Relaxed structures from a DFT study of the reaction SiH2(g) + H* → SiH3* (insertion in a surface bond) at a surface Si atom on H-covered Si(001)-2×1, strained by +3.0% in its plane

They can include metastable forms and reference structures, such as a clean host or a free molecule. Learned potentials proposed many of the starting structures, and made any amorphous part.

A slab (H50Si113), relaxed in r2SCAN+rVV10 with the first 64 atoms held:
163
Lattice="15.836 0 0 0 15.836 0 0 0 27.5" pbc="T T F"
H 1.98 0.826 6
H 5.939 0.826 6
H 9.898 0.826 6
H 13.857 0.826 6
H 1.98 3.134 6
H 5.939 3.134 6
H 9.898 3.134 6
H 13.857 3.134 6
H 1.98 4.785 6
H 5.939 4.785 6
H 9.898 4.785 6
H 13.857 4.785 6
H 1.98 7.093 6
H 5.939 7.093 6
H 9.898 7.093 6
H 13.857 7.093 6
H 1.98 8.743 6
H 5.939 8.743 6
H 9.898 8.743 6
H 13.857 8.743 6
H 1.98 11.052 6
H 5.939 11.052 6
H 9.898 11.052 6
H 13.857 11.052 6
H 1.98 12.703 6
H 5.939 12.703 6
H 9.898 12.703 6
H 13.857 12.703 6
H 1.98 15.011 6
H 5.939 15.011 6
H 9.898 15.011 6
H 13.857 15.011 6
Si 1.98 1.98 6.942
Si 5.939 1.98 6.942
Si 9.898 1.98 6.942
Si 13.857 1.98 6.942
Si 1.98 5.939 6.942
Si 5.939 5.939 6.942
Si 9.898 5.939 6.942
Si 13.857 5.939 6.942
Si 1.98 9.898 6.942
Si 5.939 9.898 6.942
Si 9.898 9.898 6.942
Si 13.857 9.898 6.942
Si 1.98 13.857 6.942
Si 5.939 13.857 6.942
Si 9.898 13.857 6.942
Si 13.857 13.857 6.942
Si 0 1.98 8.273
Si 3.959 1.98 8.273
Si 7.918 1.98 8.273
Si 11.877 1.98 8.273
Si 0 5.939 8.273
Si 3.959 5.939 8.273
Si 7.918 5.939 8.273
Si 11.877 5.939 8.273
Si 0 9.898 8.273
Si 3.959 9.898 8.273
Si 7.918 9.898 8.273
Si 11.877 9.898 8.273
Si 0 13.857 8.273
Si 3.959 13.857 8.273
Si 7.918 13.857 8.273
Si 11.877 13.857 8.273
Si 3.992 0 9.601
Si 7.885 0 9.6
Si 11.91 0 9.601
Si 15.803 0 9.601
Si 3.992 3.959 9.6
Si 7.885 3.959 9.601
Si 11.91 3.959 9.601
Si 15.802 3.958 9.599
Si 3.992 7.918 9.601
Si 7.886 7.918 9.601
Si 11.91 7.918 9.601
Si 15.804 7.918 9.601
Si 3.992 11.877 9.601
Si 7.885 11.877 9.601
Si 11.91 11.877 9.601
Si 15.802 11.877 9.6
Si 1.98 0 10.835
Si 9.898 0 10.835
Si 1.978 3.957 10.833
Si 9.897 3.959 10.835
Si 1.98 7.918 10.836
Si 9.898 7.918 10.836
Si 1.979 11.879 10.833
Si 9.897 11.877 10.835
Si 5.939 0 11.021
Si 13.857 0 11.022
Si 5.938 3.959 11.022
Si 13.856 3.959 11.021
Si 5.939 7.918 11.021
Si 13.857 7.918 11.022
Si 5.939 11.877 11.022
Si 13.857 11.877 11.022
Si 1.98 1.979 12.113
Si 9.898 1.98 12.113
Si 1.978 5.936 12.11
Si 9.897 5.939 12.114
Si 1.979 9.899 12.111
Si 9.898 9.898 12.114
Si 1.98 13.857 12.113
Si 9.898 13.856 12.113
Si 5.939 1.98 12.399
Si 13.857 1.98 12.401
Si 5.94 5.939 12.4
Si 13.857 5.938 12.4
Si 5.94 9.897 12.4
Si 13.857 9.898 12.4
Si 5.939 13.857 12.399
Si 13.857 13.856 12.401
Si 0.131 1.98 13.597
Si 3.83 1.98 13.594
Si 8.048 1.98 13.596
Si 11.747 1.98 13.596
Si 0.131 5.936 13.595
Si 3.827 5.939 13.589
Si 8.048 5.939 13.598
Si 11.748 5.938 13.595
Si 0.131 9.9 13.595
Si 3.829 9.898 13.59
Si 8.048 9.897 13.598
Si 11.748 9.898 13.596
Si 0.131 13.856 13.597
Si 3.83 13.857 13.594
Si 8.048 13.857 13.596
Si 11.747 13.857 13.596
Si 0.77 0 14.771
Si 3.192 0 14.77
Si 8.686 0 14.771
Si 11.108 0 14.771
Si 0.772 3.958 14.772
Si 3.194 3.96 14.77
Si 8.686 3.959 14.772
Si 11.108 3.959 14.771
Si 0.773 7.918 14.765
Si 3.195 7.919 14.772
Si 8.691 7.919 14.773
Si 11.11 7.918 14.77
Si 0.772 11.877 14.773
Si 3.194 11.877 14.77
Si 8.687 11.877 14.771
Si 11.109 11.877 14.771
H 0.279 0 16.182
H 3.686 0.001 16.18
H 8.194 0 16.181
H 11.6 0.001 16.182
H 0.279 3.958 16.183
H 3.689 3.958 16.179
H 8.194 3.958 16.182
H 11.601 3.959 16.181
H 0.285 7.917 16.178
H 8.206 7.919 16.186
H 11.602 7.918 16.18
H 0.281 11.875 16.183
H 3.689 11.88 16.18
H 8.195 11.877 16.182
H 11.601 11.877 16.182
H 5.445 7.832 17.002
Si 3.959 7.896 16.98
H 3.422 6.708 17.694
H 3.523 9.122 17.698

A slab (H50Si113), relaxed in r2SCAN+rVV10 with the first 64 atoms held:
163
Lattice="15.836 0 0 0 15.836 0 0 0 27.5" pbc="T T F"
H 1.98 0.826 6
H 5.939 0.826 6
H 9.898 0.826 6
H 13.857 0.826 6
H 1.98 3.134 6
H 5.939 3.134 6
H 9.898 3.134 6
H 13.857 3.134 6
H 1.98 4.785 6
H 5.939 4.785 6
H 9.898 4.785 6
H 13.857 4.785 6
H 1.98 7.093 6
H 5.939 7.093 6
H 9.898 7.093 6
H 13.857 7.093 6
H 1.98 8.743 6
H 5.939 8.743 6
H 9.898 8.743 6
H 13.857 8.743 6
H 1.98 11.052 6
H 5.939 11.052 6
H 9.898 11.052 6
H 13.857 11.052 6
H 1.98 12.703 6
H 5.939 12.703 6
H 9.898 12.703 6
H 13.857 12.703 6
H 1.98 15.011 6
H 5.939 15.011 6
H 9.898 15.011 6
H 13.857 15.011 6
Si 1.98 1.98 6.942
Si 5.939 1.98 6.942
Si 9.898 1.98 6.942
Si 13.857 1.98 6.942
Si 1.98 5.939 6.942
Si 5.939 5.939 6.942
Si 9.898 5.939 6.942
Si 13.857 5.939 6.942
Si 1.98 9.898 6.942
Si 5.939 9.898 6.942
Si 9.898 9.898 6.942
Si 13.857 9.898 6.942
Si 1.98 13.857 6.942
Si 5.939 13.857 6.942
Si 9.898 13.857 6.942
Si 13.857 13.857 6.942
Si 0 1.98 8.273
Si 3.959 1.98 8.273
Si 7.918 1.98 8.273
Si 11.877 1.98 8.273
Si 0 5.939 8.273
Si 3.959 5.939 8.273
Si 7.918 5.939 8.273
Si 11.877 5.939 8.273
Si 0 9.898 8.273
Si 3.959 9.898 8.273
Si 7.918 9.898 8.273
Si 11.877 9.898 8.273
Si 0 13.857 8.273
Si 3.959 13.857 8.273
Si 7.918 13.857 8.273
Si 11.877 13.857 8.273
Si 3.992 0 9.601
Si 7.885 0 9.601
Si 11.91 -0.001 9.6
Si 15.803 0 9.601
Si 3.991 3.959 9.6
Si 7.885 3.959 9.6
Si 11.91 3.959 9.6
Si 15.803 3.959 9.601
Si 3.992 7.918 9.601
Si 7.886 7.918 9.601
Si 11.911 7.919 9.599
Si 15.804 7.918 9.601
Si 3.991 11.877 9.6
Si 7.885 11.877 9.601
Si 11.91 11.877 9.601
Si 15.803 11.877 9.601
Si 1.979 0 10.835
Si 9.899 -0.001 10.833
Si 1.979 3.959 10.836
Si 9.898 3.959 10.834
Si 1.98 7.917 10.836
Si 9.9 7.921 10.832
Si 1.979 11.877 10.835
Si 9.898 11.877 10.835
Si 5.938 0 11.022
Si 13.856 -0.001 11.022
Si 5.938 3.959 11.021
Si 13.856 3.959 11.022
Si 5.939 7.917 11.022
Si 13.856 7.918 11.022
Si 5.938 11.877 11.021
Si 13.856 11.877 11.022
Si 1.979 1.98 12.114
Si 9.898 1.978 12.11
Si 1.981 5.938 12.115
Si 9.9 5.941 12.108
Si 1.979 9.897 12.113
Si 9.898 9.898 12.113
Si 1.979 13.856 12.113
Si 9.897 13.857 12.113
Si 5.936 1.98 12.4
Si 13.855 1.979 12.4
Si 5.938 5.937 12.4
Si 13.855 5.939 12.4
Si 5.938 9.897 12.399
Si 13.856 9.897 12.401
Si 5.938 13.856 12.399
Si 13.855 13.857 12.401
Si 0.128 1.979 13.595
Si 3.829 1.98 13.598
Si 8.048 1.98 13.589
Si 11.745 1.978 13.597
Si 0.129 5.939 13.595
Si 3.83 5.937 13.599
Si 8.051 5.938 13.586
Si 11.745 5.939 13.596
Si 0.13 9.897 13.596
Si 3.829 9.897 13.596
Si 8.047 9.897 13.595
Si 11.746 9.898 13.597
Si 0.129 13.856 13.596
Si 3.829 13.857 13.596
Si 8.047 13.857 13.594
Si 11.746 13.857 13.597
Si 0.768 0 14.771
Si 3.19 0 14.772
Si 8.682 0.001 14.77
Si 11.104 0 14.773
Si 0.765 3.958 14.769
Si 3.186 3.959 14.773
Si 8.682 3.96 14.772
Si 11.104 3.958 14.77
Si 0.769 7.918 14.771
Si 3.191 7.918 14.772
Si 8.683 7.917 14.769
Si 11.105 7.918 14.772
Si 0.769 11.877 14.771
Si 3.191 11.877 14.771
Si 8.684 11.877 14.77
Si 11.106 11.877 14.772
H 0.276 0 16.181
H 3.681 -0.001 16.182
H 11.594 0.001 16.184
H 0.273 3.958 16.18
H 3.666 3.957 16.187
H 11.598 3.958 16.181
H 0.277 7.917 16.182
H 3.683 7.919 16.183
H 8.189 7.918 16.179
H 11.596 7.916 16.183
H 0.277 11.877 16.181
H 3.683 11.877 16.181
H 8.191 11.877 16.18
H 11.597 11.878 16.183
H 8.189 15.834 16.18
Si 7.821 3.994 16.942
H 6.34 4.117 16.856
H 8.154 2.743 17.672
H 8.349 5.151 17.712

A slab (H50Si113), relaxed in r2SCAN+rVV10 with the first 64 atoms held:
163
Lattice="15.836 0 0 0 15.836 0 0 0 27.5" pbc="T T F"
H 1.98 0.826 6
H 5.939 0.826 6
H 9.898 0.826 6
H 13.857 0.826 6
H 1.98 3.134 6
H 5.939 3.134 6
H 9.898 3.134 6
H 13.857 3.134 6
H 1.98 4.785 6
H 5.939 4.785 6
H 9.898 4.785 6
H 13.857 4.785 6
H 1.98 7.093 6
H 5.939 7.093 6
H 9.898 7.093 6
H 13.857 7.093 6
H 1.98 8.743 6
H 5.939 8.743 6
H 9.898 8.743 6
H 13.857 8.743 6
H 1.98 11.052 6
H 5.939 11.052 6
H 9.898 11.052 6
H 13.857 11.052 6
H 1.98 12.703 6
H 5.939 12.703 6
H 9.898 12.703 6
H 13.857 12.703 6
H 1.98 15.011 6
H 5.939 15.011 6
H 9.898 15.011 6
H 13.857 15.011 6
Si 1.98 1.98 6.942
Si 5.939 1.98 6.942
Si 9.898 1.98 6.942
Si 13.857 1.98 6.942
Si 1.98 5.939 6.942
Si 5.939 5.939 6.942
Si 9.898 5.939 6.942
Si 13.857 5.939 6.942
Si 1.98 9.898 6.942
Si 5.939 9.898 6.942
Si 9.898 9.898 6.942
Si 13.857 9.898 6.942
Si 1.98 13.857 6.942
Si 5.939 13.857 6.942
Si 9.898 13.857 6.942
Si 13.857 13.857 6.942
Si 0 1.98 8.273
Si 3.959 1.98 8.273
Si 7.918 1.98 8.273
Si 11.877 1.98 8.273
Si 0 5.939 8.273
Si 3.959 5.939 8.273
Si 7.918 5.939 8.273
Si 11.877 5.939 8.273
Si 0 9.898 8.273
Si 3.959 9.898 8.273
Si 7.918 9.898 8.273
Si 11.877 9.898 8.273
Si 0 13.857 8.273
Si 3.959 13.857 8.273
Si 7.918 13.857 8.273
Si 11.877 13.857 8.273
Si 3.992 0 9.6
Si 7.885 0 9.601
Si 11.91 0 9.601
Si 15.803 0 9.601
Si 3.992 3.959 9.601
Si 7.885 3.959 9.6
Si 11.911 3.958 9.6
Si 15.803 3.959 9.601
Si 3.991 7.918 9.6
Si 7.885 7.918 9.601
Si 11.91 7.918 9.601
Si 15.803 7.918 9.601
Si 3.992 11.877 9.601
Si 7.885 11.877 9.6
Si 11.911 11.878 9.6
Si 15.803 11.877 9.601
Si 1.979 0 10.835
Si 9.897 0 10.835
Si 1.98 3.959 10.835
Si 9.899 3.957 10.833
Si 1.979 7.918 10.836
Si 9.897 7.918 10.835
Si 1.98 11.877 10.835
Si 9.899 11.879 10.833
Si 5.938 0 11.021
Si 13.856 0 11.022
Si 5.938 3.959 11.022
Si 13.856 3.959 11.021
Si 5.938 7.918 11.021
Si 13.856 7.918 11.022
Si 5.938 11.877 11.022
Si 13.856 11.877 11.021
Si 1.979 1.98 12.113
Si 9.897 1.979 12.113
Si 1.98 5.939 12.114
Si 9.899 5.936 12.11
Si 1.98 9.897 12.114
Si 9.899 9.9 12.11
Si 1.979 13.856 12.113
Si 9.897 13.857 12.113
Si 5.938 1.979 12.4
Si 13.856 1.98 12.401
Si 5.937 5.939 12.4
Si 13.856 5.938 12.4
Si 5.937 9.897 12.4
Si 13.856 9.898 12.4
Si 5.938 13.857 12.4
Si 13.856 13.856 12.401
Si 0.129 1.98 13.596
Si 3.829 1.98 13.596
Si 8.047 1.98 13.595
Si 11.746 1.98 13.597
Si 0.129 5.938 13.595
Si 3.829 5.939 13.598
Si 8.049 5.938 13.588
Si 11.745 5.936 13.595
Si 0.129 9.898 13.595
Si 3.829 9.897 13.598
Si 8.049 9.898 13.588
Si 11.745 9.9 13.595
Si 0.129 13.856 13.596
Si 3.829 13.857 13.596
Si 8.047 13.856 13.595
Si 11.746 13.856 13.597
Si 0.768 0 14.771
Si 3.19 0 14.771
Si 8.685 0 14.77
Si 11.107 0 14.771
Si 0.768 3.959 14.771
Si 3.19 3.959 14.772
Si 8.683 3.96 14.77
Si 11.105 3.959 14.773
Si 0.766 7.918 14.77
Si 3.188 7.918 14.773
Si 8.682 7.918 14.772
Si 11.105 7.918 14.766
Si 0.768 11.877 14.771
Si 3.191 11.877 14.772
Si 8.683 11.876 14.77
Si 11.105 11.877 14.773
H 0.276 0 16.181
H 3.682 0 16.181
H 8.193 0 16.18
H 11.599 0 16.182
H 0.276 3.959 16.181
H 3.682 3.959 16.182
H 8.188 3.957 16.18
H 11.597 3.961 16.183
H 0.274 7.918 16.18
H 3.672 7.918 16.186
H 11.595 7.918 16.178
H 0.276 11.877 16.181
H 3.683 11.878 16.182
H 8.188 11.878 16.18
H 11.597 11.876 16.183
H 6.409 7.924 16.977
Si 7.898 7.919 16.975
H 8.369 6.708 17.698
H 8.378 9.124 17.701
